Relaxed structures from a DFT study of Ga on Mo's site in free-standing monolayer 2H-MoS2

They can include metastable forms and reference structures, such as a clean host or a free molecule. Learned potentials proposed many of the starting structures, and made any amorphous part.

A slab (GaMo35S72, charge -1, net moment 2 μB), relaxed in r2SCAN+rVV10:
108
Lattice="19.0338 0 0 -9.5169 16.4837 0 0 0 19" pbc="T T F"
S 3.2 1.847 7.949
S 9.523 1.833 7.946
S 12.691 1.83 7.944
S -1.583 4.621 7.933
S 1.604 4.608 7.939
S 4.769 4.592 7.949
S 7.939 4.583 7.948
S 11.109 4.581 7.947
S 14.28 4.578 7.945
S -3.171 7.335 7.944
S 0.004 7.339 7.944
S 3.174 7.336 7.942
S 6.35 7.33 7.947
S 9.522 7.33 7.948
S 12.692 7.328 7.946
S -4.75 10.07 7.945
S -1.585 10.074 7.942
S 1.578 10.072 7.941
S 4.745 10.061 7.942
S 7.932 10.075 7.947
S 11.104 10.078 7.947
S -6.305 12.801 7.934
S -3.159 12.817 7.946
S -0.006 12.814 7.942
S 3.145 12.804 7.941
S 6.292 12.781 7.929
S 4.699 15.541 7.928
S -4.724 15.567 7.94
S -1.577 15.563 7.942
S 1.569 15.561 7.941
S 6.362 1.833 7.95
S 15.883 1.818 7.964
S 0.01 1.88 7.965
S 9.516 12.846 7.966
S -7.88 15.547 7.963
S 7.845 15.516 7.962
Ga 0.021 0.011 9.506
Mo 3.251 0.028 9.504
Mo 11.108 2.746 9.501
Mo 14.277 2.745 9.499
Mo -1.58 2.83 9.501
Mo 1.65 2.801 9.503
Mo 4.779 2.759 9.504
Mo 7.943 2.751 9.504
Mo -3.17 5.509 9.5
Mo 0.007 5.515 9.501
Mo 3.177 5.52 9.503
Mo 6.355 5.503 9.504
Mo 9.524 5.498 9.503
Mo 12.695 5.497 9.501
Mo -4.755 8.243 9.501
Mo -1.584 8.25 9.501
Mo 1.588 8.249 9.501
Mo 4.756 8.242 9.502
Mo 7.933 8.246 9.503
Mo 11.109 8.246 9.503
Mo -6.331 10.984 9.502
Mo -3.164 10.986 9.502
Mo -0.003 10.987 9.501
Mo 3.159 10.979 9.5
Mo 6.323 10.971 9.501
Mo 9.517 10.991 9.502
Mo -7.854 13.699 9.501
Mo -4.737 13.731 9.503
Mo -1.578 13.733 9.502
Mo 1.571 13.728 9.5
Mo 4.721 13.714 9.499
Mo 7.839 13.672 9.501
Mo 6.244 16.437 9.499
Mo -3.148 16.474 9.504
Mo -0.001 16.481 9.502
Mo 3.146 16.473 9.499
S 15.882 1.817 11.036
S 0.007 1.886 11.044
S 9.515 12.846 11.037
S -7.883 15.549 11.042
S 7.841 15.516 11.042
S 3.199 1.847 11.058
S 6.362 1.833 11.058
S 9.525 1.832 11.058
S 12.692 1.829 11.055
S -1.584 4.621 11.068
S 1.603 4.609 11.066
S 4.769 4.593 11.057
S 7.939 4.583 11.058
S 11.11 4.58 11.056
S 14.281 4.576 11.055
S -3.171 7.334 11.057
S 0.003 7.339 11.057
S 3.174 7.338 11.062
S 6.349 7.331 11.058
S 9.522 7.33 11.057
S 12.693 7.327 11.057
S -4.75 10.069 11.059
S -1.584 10.073 11.06
S 1.579 10.072 11.06
S 4.744 10.062 11.06
S 7.93 10.076 11.057
S 11.104 10.078 11.057
S -6.307 12.802 11.071
S -3.158 12.816 11.059
S -0.004 12.814 11.06
S 3.146 12.805 11.059
S 6.291 12.781 11.072
S 4.698 15.541 11.07
S -4.724 15.567 11.067
S -1.575 15.563 11.063
S 1.571 15.561 11.059

A slab (GaMo35S72, charge -1), relaxed in r2SCAN+rVV10:
108
Lattice="19.0338 0 0 -9.5169 16.4837 0 0 0 19" pbc="T T F"
S 12.704 1.819 7.733
S 15.935 1.789 7.726
S 14.293 4.571 7.733
S -1.571 4.665 7.732
S 4.691 15.511 7.731
S 6.34 1.824 7.808
S 9.516 1.826 7.762
S 0.055 1.972 7.83
S 1.63 4.63 7.777
S 4.768 4.577 7.798
S 7.936 4.572 7.774
S 11.112 4.573 7.752
S 3.179 7.344 7.769
S 6.351 7.322 7.779
S 9.524 7.324 7.774
S 12.693 7.328 7.762
S -3.175 7.354 7.752
S 0.007 7.362 7.757
S -4.772 10.097 7.783
S -1.603 10.094 7.766
S 1.572 10.08 7.763
S 4.745 10.057 7.769
S 7.936 10.065 7.797
S 11.107 10.08 7.808
S -3.211 12.842 7.81
S -0.027 12.823 7.766
S 3.144 12.795 7.756
S 6.321 12.755 7.776
S 7.836 15.448 7.828
S -1.614 15.567 7.783
S 1.56 15.556 7.751
S 3.188 1.804 7.868
S 9.548 12.82 7.867
S -6.394 12.869 7.874
S -4.826 15.585 7.874
S -8.233 15.741 8.239
Mo 7.949 2.745 9.334
Mo 11.124 2.737 9.301
Mo 14.311 2.726 9.269
Mo -1.519 2.846 9.257
Mo -3.172 5.515 9.298
Mo 0.014 5.546 9.317
Mo 3.189 5.542 9.343
Mo 6.359 5.496 9.337
Mo 9.532 5.485 9.319
Mo 12.708 5.48 9.301
Mo -4.757 8.246 9.32
Mo 4.755 8.243 9.331
Mo 7.936 8.227 9.337
Mo 11.113 8.226 9.334
Mo -1.588 8.261 9.315
Mo 1.586 8.261 9.323
Mo 6.312 10.95 9.343
Mo -3.177 10.992 9.341
Mo -0.012 10.995 9.322
Mo 3.155 10.979 9.323
Mo -1.592 13.738 9.341
Mo 1.568 13.727 9.314
Mo 4.72 13.697 9.317
Mo 6.292 16.375 9.256
Mo -0.003 16.479 9.319
Mo 3.155 16.472 9.297
Mo 4.78 2.763 9.378
Mo 1.664 2.851 9.376
Mo -6.336 10.983 9.371
Mo 9.514 10.961 9.378
Mo 7.88 13.616 9.375
Mo -4.767 13.741 9.408
Mo -3.164 16.478 9.371
Mo 3.216 0.041 9.509
Mo 11.089 13.677 9.508
Ga -9.383 16.408 10.119
S 12.729 1.827 10.842
S 15.943 1.784 10.775
S 14.298 4.545 10.842
S 6.384 1.842 10.914
S 9.548 1.829 10.872
S -1.586 4.628 10.856
S 4.779 4.615 10.906
S 7.955 4.578 10.884
S 11.129 4.563 10.86
S 1.606 4.677 10.913
S -3.171 7.33 10.866
S 6.348 7.323 10.889
S 9.529 7.305 10.884
S 12.706 7.299 10.872
S -0.004 7.359 10.879
S 3.172 7.36 10.895
S 7.909 10.036 10.906
S 11.113 10.033 10.913
S -4.745 10.052 10.9
S -1.587 10.075 10.884
S 1.571 10.082 10.882
S 4.728 10.056 10.895
S -3.153 12.809 10.916
S -0.002 12.819 10.884
S 3.141 12.807 10.878
S 6.269 12.753 10.912
S 4.716 15.542 10.855
S -1.561 15.566 10.9
S 1.583 15.564 10.865
S 3.213 1.906 10.973
S 0.027 2.032 10.956
S 9.472 12.748 10.973
S -6.308 12.757 10.982
S 7.771 15.444 10.954
S -4.686 15.566 10.982
S -7.714 15.442 11.274

A slab (GaMo35S72, charge -1, net moment 2 μB), relaxed in HSE06:
108
Lattice="18.902 0 0 -9.451 16.3696 0 0 0 19" pbc="T T F"
S -1.574 4.592 7.939
S 1.593 4.576 7.947
S 3.151 7.285 7.949
S -1.575 10.004 7.949
S 1.567 10.002 7.949
S 4.71 9.991 7.95
S -6.261 12.711 7.941
S -0.006 12.725 7.949
S 3.122 12.715 7.949
S 6.245 12.691 7.936
S 4.663 15.432 7.936
S -4.691 15.46 7.948
S -1.566 15.455 7.949
S 1.557 15.453 7.949
S 3.181 1.835 7.956
S 6.319 1.82 7.956
S 9.456 1.82 7.953
S 12.602 1.817 7.953
S 15.771 1.807 7.974
S 0.008 1.877 7.968
S 11.031 4.549 7.954
S 14.18 4.546 7.953
S 4.736 4.561 7.956
S 7.883 4.551 7.954
S -3.15 7.285 7.951
S 0.003 7.288 7.952
S 6.305 7.28 7.954
S 9.455 7.279 7.955
S 12.603 7.277 7.953
S -4.718 10 7.952
S 7.875 10.005 7.954
S 11.027 10.007 7.955
S -3.139 12.728 7.953
S 9.451 12.754 7.976
S -7.82 15.436 7.969
S 7.781 15.404 7.968
Ga 0.027 0.015 9.503
Mo 3.23 0.031 9.503
Mo 4.748 2.741 9.503
Mo 7.889 2.732 9.502
Mo 11.03 2.728 9.5
Mo 14.176 2.728 9.499
Mo -1.572 2.817 9.501
Mo 1.642 2.781 9.502
Mo -3.149 5.472 9.5
Mo 0.005 5.477 9.5
Mo 3.155 5.482 9.501
Mo 6.311 5.465 9.502
Mo 9.457 5.46 9.501
Mo 12.606 5.459 9.5
Mo -4.723 8.186 9.5
Mo -1.574 8.193 9.5
Mo 1.576 8.192 9.5
Mo 4.722 8.184 9.501
Mo 7.877 8.189 9.501
Mo 11.031 8.188 9.501
Mo -6.287 10.906 9.502
Mo -3.143 10.91 9.501
Mo -0.004 10.91 9.5
Mo 3.135 10.903 9.5
Mo 6.277 10.894 9.501
Mo 9.45 10.913 9.501
Mo -7.797 13.6 9.502
Mo -4.706 13.635 9.502
Mo -1.568 13.638 9.501
Mo 1.559 13.633 9.5
Mo 4.686 13.618 9.5
Mo 7.782 13.573 9.501
Mo 6.195 16.322 9.499
Mo -3.125 16.361 9.502
Mo -0.002 16.367 9.501
Mo 3.122 16.359 9.499
S 3.18 1.836 11.049
S 6.319 1.82 11.048
S 9.458 1.82 11.048
S 12.602 1.817 11.046
S 15.771 1.807 11.026
S 0.006 1.88 11.037
S 11.031 4.548 11.047
S 14.18 4.546 11.047
S 4.736 4.562 11.048
S 7.884 4.552 11.049
S -3.15 7.284 11.049
S 0.002 7.288 11.049
S 6.304 7.28 11.049
S 9.455 7.279 11.047
S 12.604 7.276 11.048
S -4.717 9.999 11.05
S 7.874 10.005 11.048
S 11.027 10.007 11.048
S -3.137 12.727 11.05
S 9.449 12.755 11.027
S -7.821 15.436 11.037
S 7.78 15.405 11.033
S -1.574 4.593 11.061
S 1.592 4.577 11.056
S 3.151 7.286 11.053
S -1.574 10.004 11.052
S 1.567 10.002 11.051
S 4.71 9.992 11.051
S -6.261 12.71 11.064
S -0.005 12.725 11.052
S 3.122 12.716 11.051
S 6.245 12.691 11.064
S 4.663 15.432 11.063
S -4.691 15.46 11.057
S -1.565 15.455 11.053
S 1.558 15.452 11.051

A slab (GaMo35S72, charge -1), relaxed in HSE06:
108
Lattice="18.902 0 0 -9.451 16.3696 0 0 0 19" pbc="T T F"
S 6.3 1.813 7.828
S 9.452 1.814 7.784
S 12.617 1.807 7.757
S 15.827 1.776 7.755
S 4.736 4.547 7.819
S 7.882 4.541 7.796
S 11.036 4.541 7.775
S 14.195 4.54 7.757
S -1.56 4.641 7.752
S 1.617 4.592 7.801
S -3.154 7.304 7.774
S 0.008 7.311 7.779
S 3.157 7.293 7.79
S 6.308 7.271 7.8
S 9.459 7.272 7.795
S 12.606 7.276 7.784
S -4.738 10.026 7.803
S -1.591 10.024 7.787
S 1.562 10.011 7.783
S 4.713 9.988 7.79
S 7.881 9.994 7.818
S 11.031 10.007 7.827
S -0.026 12.735 7.786
S 3.123 12.707 7.778
S 6.282 12.672 7.8
S -3.188 12.754 7.828
S 1.549 15.449 7.774
S 4.652 15.4 7.751
S -1.601 15.46 7.803
S 3.17 1.797 7.886
S 0.046 1.949 7.866
S 9.48 12.726 7.885
S -6.348 12.776 7.887
S 7.785 15.354 7.863
S -4.788 15.48 7.888
S -8.154 15.62 8.212
Mo 7.896 2.727 9.348
Mo 11.048 2.718 9.317
Mo 14.212 2.708 9.286
Mo -1.507 2.843 9.274
Mo 9.467 5.447 9.334
Mo 12.621 5.443 9.317
Mo -3.149 5.478 9.313
Mo 0.012 5.509 9.332
Mo 6.317 5.459 9.35
Mo -4.724 8.19 9.333
Mo -1.576 8.205 9.328
Mo 1.576 8.205 9.336
Mo 4.723 8.186 9.344
Mo 7.881 8.17 9.35
Mo 11.037 8.167 9.348
Mo -0.011 10.92 9.335
Mo 3.133 10.902 9.336
Mo 1.557 13.632 9.328
Mo 4.686 13.604 9.331
Mo 6.236 16.253 9.273
Mo -0.004 16.366 9.333
Mo 3.132 16.358 9.312
Mo 4.752 2.745 9.39
Mo 1.662 2.828 9.397
Mo 3.167 5.504 9.355
Mo -6.292 10.907 9.381
Mo -3.155 10.917 9.353
Mo 6.268 10.875 9.355
Mo 9.45 10.882 9.389
Mo 7.833 13.516 9.395
Mo -4.736 13.647 9.414
Mo -1.581 13.644 9.352
Mo -3.141 16.364 9.382
Mo 3.195 0.045 9.511
Mo 11.01 13.58 9.51
Ga -9.333 16.305 10.071
S 12.641 1.815 10.85
S 15.835 1.77 10.781
S 14.199 4.514 10.85
S 6.342 1.828 10.918
S 9.482 1.817 10.878
S 7.9 4.547 10.89
S 11.052 4.532 10.867
S -1.575 4.605 10.868
S 1.597 4.647 10.92
S 4.747 4.585 10.91
S 12.619 7.249 10.878
S -3.149 7.283 10.872
S -0.003 7.31 10.884
S 3.151 7.309 10.899
S 6.305 7.273 10.894
S 9.463 7.255 10.89
S -4.712 9.985 10.904
S -1.576 10.008 10.888
S 1.561 10.012 10.887
S 4.696 9.986 10.899
S 7.854 9.966 10.909
S 11.038 9.963 10.917
S -3.134 12.722 10.917
S -0.004 12.73 10.888
S 3.119 12.717 10.883
S 6.226 12.663 10.919
S 4.677 15.431 10.867
S -1.552 15.458 10.904
S 1.569 15.455 10.872
S 3.198 1.892 10.977
S 0.023 2.029 10.966
S -6.266 12.673 10.981
S 9.411 12.655 10.975
S 7.707 15.336 10.962
S -4.658 15.459 10.982
S -7.673 15.343 11.249

A slab (GaMo35S72, charge -1), relaxed in HSE06:
108
Lattice="18.902 0 0 -9.451 16.3696 0 0 0 19" pbc="T T F"
S -1.575 4.593 7.94
S 1.592 4.577 7.946
S 3.151 7.286 7.948
S -1.574 10.004 7.949
S 1.568 10.002 7.949
S 4.711 9.992 7.949
S -6.26 12.709 7.94
S -0.005 12.726 7.949
S 3.124 12.716 7.95
S 6.247 12.692 7.936
S 4.664 15.433 7.937
S -4.691 15.459 7.946
S -1.566 15.455 7.948
S 1.558 15.453 7.95
S 3.178 1.835 7.955
S 6.318 1.82 7.955
S 9.456 1.82 7.953
S 12.602 1.817 7.953
S 15.77 1.808 7.974
S 0.004 1.881 7.967
S 11.031 4.548 7.954
S 14.179 4.547 7.953
S 4.735 4.561 7.954
S 7.883 4.551 7.953
S -3.15 7.285 7.951
S 0.003 7.289 7.952
S 6.304 7.279 7.953
S 9.454 7.278 7.954
S 12.604 7.276 7.952
S -4.717 9.999 7.951
S 7.875 10.004 7.953
S 11.028 10.006 7.953
S -3.137 12.727 7.952
S 9.451 12.753 7.973
S -7.818 15.432 7.966
S 7.785 15.407 7.968
Ga 0.027 0.015 9.502
Mo 3.228 0.028 9.5
Mo 4.747 2.74 9.501
Mo 7.888 2.732 9.5
Mo 11.03 2.728 9.5
Mo 14.175 2.729 9.5
Mo -1.573 2.817 9.501
Mo 1.639 2.782 9.501
Mo -3.15 5.473 9.5
Mo 0.004 5.479 9.501
Mo 3.156 5.482 9.5
Mo 6.31 5.465 9.5
Mo 9.456 5.459 9.5
Mo 12.606 5.459 9.5
Mo -4.723 8.186 9.5
Mo -1.574 8.193 9.5
Mo 1.576 8.193 9.5
Mo 4.722 8.184 9.5
Mo 7.877 8.188 9.5
Mo 11.031 8.187 9.5
Mo -6.286 10.905 9.5
Mo -3.142 10.91 9.5
Mo -0.003 10.911 9.5
Mo 3.136 10.904 9.5
Mo 6.278 10.894 9.5
Mo 9.451 10.912 9.5
Mo -7.798 13.598 9.5
Mo -4.704 13.633 9.5
Mo -1.568 13.638 9.5
Mo 1.56 13.634 9.5
Mo 4.688 13.62 9.5
Mo 7.786 13.572 9.5
Mo 6.196 16.326 9.5
Mo -3.126 16.361 9.5
Mo -0.002 16.367 9.5
Mo 3.123 16.359 9.5
S 3.178 1.834 11.047
S 6.318 1.82 11.046
S 9.456 1.82 11.048
S 12.601 1.817 11.047
S 15.77 1.808 11.027
S 0.004 1.884 11.037
S 11.031 4.548 11.047
S 14.179 4.547 11.047
S 4.735 4.561 11.046
S 7.883 4.551 11.048
S -3.15 7.285 11.049
S 0.003 7.289 11.049
S 6.304 7.279 11.048
S 9.454 7.278 11.046
S 12.604 7.277 11.048
S -4.717 9.999 11.049
S 7.875 10.004 11.047
S 11.028 10.006 11.047
S -3.137 12.727 11.049
S 9.451 12.753 11.026
S -7.818 15.432 11.035
S 7.785 15.407 11.032
S -1.575 4.594 11.061
S 1.592 4.578 11.055
S 3.151 7.286 11.052
S -1.574 10.004 11.052
S 1.568 10.002 11.052
S 4.711 9.992 11.051
S -6.26 12.709 11.061
S -0.005 12.726 11.052
S 3.124 12.716 11.051
S 6.247 12.692 11.064
S 4.665 15.433 11.064
S -4.691 15.459 11.055
S -1.566 15.455 11.052
S 1.558 15.453 11.051

A slab (GaMo35S72, charge -2, net moment 1 μB), relaxed in r2SCAN+rVV10:
108
Lattice="19.0338 0 0 -9.5169 16.4837 0 0 0 19" pbc="T T F"
S 6.354 1.828 7.946
S 9.525 1.828 7.944
S 12.702 1.824 7.946
S -1.58 4.639 7.927
S 1.602 4.629 7.93
S 4.762 4.59 7.945
S 7.936 4.577 7.945
S 11.113 4.574 7.946
S 14.288 4.571 7.946
S -3.17 7.341 7.941
S 3.173 7.345 7.937
S 6.346 7.326 7.944
S 9.522 7.323 7.945
S 12.696 7.322 7.944
S 0.003 7.352 7.94
S -4.749 10.072 7.939
S -1.585 10.08 7.938
S 1.579 10.078 7.938
S 4.743 10.064 7.938
S 7.923 10.065 7.947
S 11.111 10.068 7.947
S -6.327 12.804 7.934
S -3.166 12.818 7.943
S -0.004 12.817 7.938
S 3.152 12.806 7.941
S 6.309 12.782 7.933
S 4.709 15.533 7.929
S -4.733 15.56 7.932
S -1.579 15.562 7.939
S 1.575 15.559 7.942
S 3.184 1.84 7.951
S 15.903 1.808 7.973
S 0.014 1.912 7.969
S 9.516 12.805 7.952
S 7.864 15.514 7.966
S -7.91 15.556 7.965
Mo 3.245 0.01 9.498
Mo 7.941 2.744 9.498
Mo 11.113 2.74 9.499
Mo 14.289 2.739 9.5
Mo 1.644 2.833 9.499
Mo 4.77 2.755 9.498
Mo -1.571 2.858 9.501
Mo -3.167 5.518 9.499
Mo 0.008 5.533 9.499
Mo 3.174 5.531 9.498
Mo 6.35 5.497 9.498
Mo 9.524 5.491 9.498
Mo 12.701 5.49 9.499
Mo -4.753 8.246 9.498
Mo 4.754 8.245 9.499
Mo 7.931 8.236 9.499
Mo 11.111 8.235 9.499
Mo -1.584 8.258 9.498
Mo 1.588 8.258 9.498
Mo -6.323 10.983 9.499
Mo -3.165 10.987 9.498
Mo -0.003 10.992 9.498
Mo 3.159 10.98 9.499
Mo 6.315 10.969 9.5
Mo 9.516 10.976 9.5
Mo 7.888 13.644 9.5
Mo -4.748 13.731 9.498
Mo -1.58 13.733 9.498
Mo 1.574 13.727 9.499
Mo 4.73 13.711 9.501
Mo 11.128 13.669 9.499
Mo 6.258 16.414 9.501
Ga -9.504 16.476 9.496
Mo -3.155 16.468 9.498
Mo 0 16.478 9.498
Mo 3.155 16.468 9.5
S 3.186 1.84 11.045
S 6.354 1.828 11.05
S 15.902 1.808 11.029
S 0.014 1.915 11.033
S 9.517 12.805 11.048
S 7.868 15.516 11.031
S -7.911 15.559 11.03
S 9.524 1.828 11.053
S 12.701 1.825 11.054
S -1.581 4.641 11.072
S 1.602 4.63 11.067
S 4.762 4.589 11.05
S 7.936 4.577 11.052
S 11.112 4.574 11.052
S 14.288 4.572 11.053
S -3.17 7.342 11.056
S 3.173 7.345 11.059
S 6.345 7.325 11.053
S 9.522 7.323 11.052
S 12.697 7.322 11.053
S 0.003 7.353 11.056
S -4.749 10.072 11.057
S -1.585 10.08 11.058
S 1.578 10.078 11.058
S 4.743 10.064 11.06
S 7.924 10.064 11.052
S 11.111 10.067 11.051
S -6.326 12.805 11.063
S -3.166 12.818 11.053
S -0.005 12.817 11.058
S 3.151 12.805 11.058
S 6.31 12.782 11.068
S 4.708 15.533 11.073
S -4.733 15.56 11.063
S -1.58 15.561 11.057
S 1.574 15.559 11.056

A slab (GaMo35S72, charge -2, net moment 1 μB), relaxed in HSE06:
108
Lattice="18.902 0 0 -9.451 16.3696 0 0 0 19" pbc="T T F"
S -1.572 4.61 7.935
S 1.591 4.597 7.94
S -3.149 7.291 7.95
S 0.003 7.301 7.949
S 3.15 7.294 7.946
S -4.717 10.002 7.948
S -1.575 10.01 7.947
S 1.567 10.008 7.947
S 4.709 9.994 7.946
S -6.283 12.713 7.943
S -0.006 12.728 7.947
S 3.129 12.716 7.949
S 6.265 12.692 7.941
S 4.672 15.425 7.935
S -4.701 15.453 7.942
S -1.569 15.453 7.948
S 3.166 1.828 7.961
S 6.312 1.816 7.955
S 9.458 1.815 7.952
S 12.612 1.812 7.954
S 15.79 1.797 7.982
S 0.011 1.908 7.974
S 7.881 4.545 7.953
S 11.035 4.542 7.954
S 14.187 4.541 7.954
S 4.73 4.559 7.954
S 6.301 7.275 7.953
S 9.455 7.271 7.953
S 12.608 7.271 7.952
S 7.867 9.994 7.955
S 11.034 9.996 7.955
S -3.146 12.729 7.952
S 9.45 12.713 7.961
S -7.848 15.444 7.969
S 7.803 15.404 7.973
S 1.562 15.451 7.95
Mo 3.224 0.014 9.499
Mo 4.739 2.737 9.499
Mo 7.886 2.726 9.499
Mo 11.035 2.721 9.499
Mo 14.186 2.722 9.5
Mo -1.563 2.843 9.501
Mo 1.636 2.811 9.5
Mo -3.147 5.481 9.499
Mo 0.005 5.495 9.499
Mo 3.153 5.493 9.499
Mo 6.306 5.459 9.499
Mo 9.457 5.453 9.499
Mo 12.611 5.452 9.499
Mo -4.721 8.189 9.499
Mo -1.574 8.201 9.499
Mo 1.576 8.201 9.499
Mo 4.72 8.187 9.499
Mo 7.876 8.178 9.499
Mo 11.033 8.176 9.499
Mo -6.28 10.905 9.499
Mo -3.145 10.91 9.499
Mo -0.005 10.915 9.499
Mo 3.136 10.904 9.499
Mo 6.27 10.892 9.499
Mo 9.449 10.896 9.499
Mo 7.834 13.546 9.499
Mo -4.716 13.636 9.499
Mo -1.57 13.637 9.499
Mo 1.562 13.632 9.499
Mo 4.694 13.617 9.5
Mo 11.05 13.57 9.499
Mo 6.208 16.301 9.5
Ga -9.433 16.361 9.497
Mo -3.133 16.355 9.499
Mo -0.002 16.364 9.499
Mo 3.13 16.354 9.5
S 3.167 1.828 11.038
S 6.312 1.816 11.043
S 9.458 1.815 11.046
S 12.611 1.812 11.045
S 15.789 1.797 11.02
S 0.012 1.91 11.027
S 7.881 4.545 11.044
S 11.034 4.542 11.044
S 14.187 4.542 11.045
S 4.73 4.559 11.043
S -3.149 7.292 11.048
S 0.003 7.301 11.049
S 6.301 7.275 11.045
S 9.455 7.271 11.045
S 12.608 7.271 11.046
S -4.717 10.002 11.05
S 7.867 9.993 11.044
S 11.034 9.996 11.043
S -3.146 12.729 11.045
S 3.129 12.716 11.049
S 9.451 12.713 11.038
S -7.851 15.445 11.027
S 7.804 15.405 11.025
S -1.569 15.453 11.05
S 1.561 15.451 11.048
S -1.572 4.611 11.065
S 1.592 4.598 11.058
S 3.15 7.294 11.052
S -1.575 10.01 11.05
S 1.566 10.008 11.05
S 4.709 9.994 11.052
S -6.283 12.714 11.056
S -0.006 12.728 11.05
S 6.265 12.692 11.058
S 4.672 15.425 11.065
S -4.701 15.453 11.055

A slab (GaMo35S72, net moment 3 μB), relaxed in HSE06:
108
Lattice="18.902 0 0 -9.451 16.3696 0 0 0 19" pbc="T T F"
S -1.583 4.597 7.938
S 1.585 4.597 7.939
S -1.571 10.005 7.949
S 1.573 10.005 7.949
S -6.26 12.698 7.939
S 0.001 12.727 7.949
S 6.262 12.698 7.939
S -4.676 15.442 7.939
S 4.678 15.441 7.938
S 1.564 15.456 7.95
S 3.148 1.817 7.968
S 6.308 1.82 7.952
S 9.452 1.82 7.952
S 12.596 1.82 7.951
S 15.756 1.816 7.967
S 0.001 1.899 7.96
S 7.879 4.547 7.953
S 11.026 4.547 7.953
S 4.731 4.551 7.952
S 14.173 4.551 7.952
S -3.152 7.287 7.95
S 0.001 7.295 7.951
S 3.154 7.287 7.95
S 6.303 7.274 7.952
S 9.452 7.273 7.953
S 12.601 7.274 7.952
S -4.715 9.994 7.95
S 4.717 9.994 7.95
S 7.875 9.996 7.952
S 11.029 9.997 7.952
S -3.132 12.721 7.951
S 3.134 12.721 7.951
S 9.452 12.735 7.968
S -7.805 15.419 7.962
S 7.807 15.419 7.96
S -1.562 15.456 7.95
Ga 0.002 -0.001 9.494
Mo 9.452 0 9.501
Mo 4.736 2.733 9.5
Mo 7.88 2.728 9.501
Mo 11.024 2.728 9.5
Mo 14.168 2.733 9.499
Mo -1.594 2.819 9.499
Mo 1.596 2.819 9.499
Mo -3.155 5.476 9.5
Mo 0.001 5.483 9.5
Mo 3.157 5.476 9.5
Mo 6.304 5.458 9.501
Mo 9.452 5.456 9.501
Mo 12.6 5.458 9.5
Mo -4.725 8.184 9.501
Mo -1.575 8.194 9.501
Mo 1.577 8.194 9.501
Mo 4.727 8.184 9.501
Mo 7.876 8.181 9.5
Mo 11.028 8.181 9.5
Mo -6.285 10.897 9.5
Mo -3.141 10.906 9.501
Mo 0.001 10.912 9.501
Mo 3.143 10.906 9.501
Mo 6.287 10.897 9.5
Mo 9.452 10.901 9.5
Mo -7.806 13.577 9.5
Mo -4.701 13.627 9.5
Mo -1.565 13.637 9.501
Mo 1.567 13.637 9.501
Mo 4.703 13.627 9.5
Mo 7.808 13.578 9.499
Mo -6.21 16.341 9.5
Mo 6.213 16.341 9.498
Mo -3.128 16.364 9.5
Mo 3.131 16.364 9.5
S 3.148 1.817 11.032
S 6.308 1.82 11.049
S 9.452 1.82 11.049
S 12.597 1.82 11.048
S 15.757 1.816 11.031
S 0.001 1.898 11.036
S 7.879 4.547 11.048
S 11.026 4.547 11.048
S 4.731 4.551 11.049
S 14.173 4.55 11.048
S 6.303 7.274 11.05
S 9.452 7.273 11.048
S 12.601 7.274 11.049
S 7.875 9.997 11.049
S 11.029 9.997 11.049
S 9.451 12.735 11.032
S -7.805 15.419 11.038
S 7.808 15.42 11.036
S -1.582 4.596 11.061
S 1.584 4.596 11.061
S -3.152 7.286 11.051
S 0.001 7.294 11.05
S 3.154 7.287 11.051
S -4.716 9.994 11.051
S -1.571 10.005 11.052
S 1.573 10.005 11.052
S 4.718 9.994 11.051
S -6.26 12.699 11.062
S -3.133 12.722 11.05
S 0.001 12.728 11.052
S 3.135 12.722 11.05
S 6.263 12.699 11.061
S -4.677 15.442 11.062
S 4.679 15.442 11.061
S -1.562 15.456 11.051
S 1.565 15.456 11.051
